Relaxed crystal structures

Sc3Zr5N (P3m1), relaxed in r2SCAN:
{"group": "P3m1", "cell": {"a": 6.568, "c": 5.182}, "sites": [["Sc", "3d", 0.1596, 0.8404, 0.245], ["Zr", "1c", "2/3", "1/3", 0.2673], ["Zr", "3d", 0.8368, 0.1632, 0.7613], ["Zr", "1b", "1/3", "2/3", 0.7312], ["N", "1a", 0, 0, 0.0004]]}

Zr5Bi3S (P63/mcm), relaxed in r2SCAN:
{"group": "P6_3/mcm", "cell": {"a": 8.616, "c": 6.197}, "sites": [["Zr", "4d", "1/3", "2/3", 0], ["Zr", "6g", 0.2451, 0, 0.25], ["Bi", "6g", 0.6013, 0, 0.25], ["S", "2b", 0, 0, 0]]}

Zr5BrCl3 (P3m1), relaxed in r2SCAN:
{"group": "P3m1", "cell": {"a": 3.425, "c": 21.219}, "sites": [["Cl", "1a", 0, 0, 0], ["Zr", "1b", "1/3", "2/3", 0.082], ["Zr", "1c", "2/3", "1/3", 0.194], ["Cl", "1a", 0, 0, 0.2759], ["Cl", "1b", "1/3", "2/3", 0.4331], ["Zr", "1c", "2/3", "1/3", 0.5154], ["Zr", "1a", 0, 0, 0.6313], ["Zr", "1c", "2/3", "1/3", 0.7472], ["Br", "1b", "1/3", "2/3", 0.8376]]}

Zr5Te3I (Cm), relaxed in r2SCAN:
{"group": "Im", "cell": {"a": 10.909, "b": 3.858, "c": 10.831, "beta": 89.67}, "sites": [["Zr", "2a", 0, 0, 0], ["Zr", "2a", 0.3113, 0, 0.3661], ["Zr", "2a", 0.6922, 0, 0.6323], ["Zr", "2a", 0.6332, 0, 0.307], ["Zr", "2a", 0.3652, 0, 0.688], ["I", "2a", 0.0513, 0, 0.2852], ["Te", "2a", 0.9493, 0, 0.7179], ["Te", "2a", 0.7198, 0, 0.0504], ["Te", "2a", 0.2795, 0, 0.9467]]}

Sc3Zr5Ti (P-62m), relaxed in r2SCAN:
{"group": "P-62m", "cell": {"a": 8.611, "c": 3.151}, "sites": [["Ti", "1a", 0, 0, 0], ["Zr", "2c", "1/3", "2/3", 0], ["Zr", "3f", 0.332, 0, 0], ["Sc", "3g", 0.6728, 0, 0.5]]}

Sc3Zr5Ti (P-62m), relaxed in PBEsol:
{"group": "P-62m", "cell": {"a": 8.486, "c": 3.107}, "sites": [["Ti", "1a", 0, 0, 0], ["Zr", "2c", "1/3", "2/3", 0], ["Zr", "3f", 0.329, 0, 0], ["Sc", "3g", 0.6731, 0, 0.5]]}

Zr5NCl3 (P-3m1), relaxed in r2SCAN:
{"group": "P-3m1", "cell": {"a": 3.354, "c": 38.362}, "sites": [["Zr", "2d", "1/3", "2/3", 0.0312], ["Cl", "2c", 0, 0, 0.0774], ["Cl", "2d", "1/3", "2/3", 0.1651], ["Zr", "2d", "2/3", "1/3", 0.2111], ["Zr", "2c", 0, 0, 0.2775], ["N", "2d", "1/3", "2/3", 0.3112], ["Zr", "2d", "2/3", "1/3", 0.3449], ["Zr", "2c", 0, 0, 0.4113], ["Cl", "2d", "1/3", "2/3", 0.4572]]}

ScZr5Ni3 (Fmmm), relaxed in r2SCAN:
{"group": "Fmmm", "cell": {"a": 9.394, "b": 8.899, "c": 15.753}, "sites": [["Sc", "8g", 0.1626, 0, 0], ["Zr", "8h", 0, 0.3328, 0], ["Zr", "16n", 0.3386, 0, 0.1669], ["Zr", "16m", 0, 0.1655, 0.1686], ["Ni", "16j", 0.25, 0.25, 0.0832], ["Ni", "8f", 0.25, 0.25, 0.25]]}

HfZr5Ni3 (Fmmm), relaxed in r2SCAN:
{"group": "Fmmm", "cell": {"a": 9.355, "b": 8.926, "c": 15.675}, "sites": [["Hf", "8g", 0.1619, 0, 0], ["Zr", "8h", 0, 0.3326, 0], ["Zr", "16n", 0.3376, 0, 0.1663], ["Zr", "16m", 0, 0.1643, 0.1661], ["Ni", "16j", 0.25, 0.25, 0.0826], ["Ni", "8f", 0.25, 0.25, 0.25]]}

Zr2Ni (I4/mcm), no spin, relaxed in r2SCAN:
{"group": "I4/mcm", "cell": {"a": 6.473, "c": 5.239}, "sites": [["Zr", "8h", 0.1641, 0.6641, 0], ["Ni", "4a", 0, 0, 0.25]]}
